Relaxed structures from a DFT study of rutile TiO2; (110) film at +0.5% biaxial strain

They can include metastable forms, forms that only their symmetry keeps from distorting, and reference structures, such as a clean host or a free molecule. Many lattices were held, and may come from another functional. Learned potentials proposed many of the starting structures, and made any amorphous part.

A crystal, started in the rutile structure (TiO2), relaxed in PBEsol while clamped as a (110) film:
{"group": "Cmm2", "cell": {"a": 6.483, "b": 6.528, "c": 2.954}, "sites": [["O", "4d", 0.1953, 0.5, 0.032], ["O", "4e", 0, 0.1956, 0.532], ["Ti", "2a", 0, 0, 0.0073], ["Ti", "2b", 0, 0.5, 0.5166]]}

A crystal, started in the rutile structure (TiO2), relaxed in PBEsol while clamped as a (110) film:
{"group": "Ima2", "cell": {"a": 6.475, "b": 6.528, "c": 11.816}, "sites": [["O", "4b", 0.25, 0.0544, 0.3771], ["O", "4b", 0.25, 0.0544, 0.628], ["O", "4b", 0.25, 0.0554, 0.1275], ["O", "4b", 0.25, 0.0555, 0.8776], ["O", "8c", 0.0548, 0.75, 0.2526], ["O", "8c", 0.0548, 0.7499, 0.5026], ["Ti", "4b", 0.25, 0.2339, 0.5026], ["Ti", "4b", 0.25, 0.2495, 0.2525], ["Ti", "4b", 0.25, 0.7376, 0.3776], ["Ti", "4b", 0.25, 0.7383, 0.6276]]}

A crystal, started in the rutile structure (TiO2), relaxed in r2SCAN+rVV10 while clamped as a (110) film:
{"group": "Imma", "cell": {"a": 6.467, "b": 11.862, "c": 6.515}, "sites": [["O", "8f", 0.1953, 0, 0], ["O", "8h", 0, 0.1248, 0.6957], ["O", "8h", 0, 0.1249, 0.3051], ["O", "8i", 0.1953, 0.25, 0.0002], ["Ti", "4b", 0, 0, 0.5], ["Ti", "4e", 0, 0.25, 0.5125], ["Ti", "8h", 0, 0.125, 0.0092]]}

A crystal, started in the rutile structure (TiO2), relaxed in LDA while clamped as a (110) film:
{"group": "Imma", "cell": {"a": 6.424, "b": 11.735, "c": 6.469}, "sites": [["O", "8f", 0.1956, 0, 0], ["O", "8h", 0, 0.1248, 0.6961], ["O", "8h", 0, 0.1251, 0.3047], ["O", "8i", 0.1956, 0.25, 0], ["Ti", "4b", 0, 0, 0.5], ["Ti", "4e", 0, 0.25, 0.5072], ["Ti", "8h", 0, 0.125, 0.0052]]}
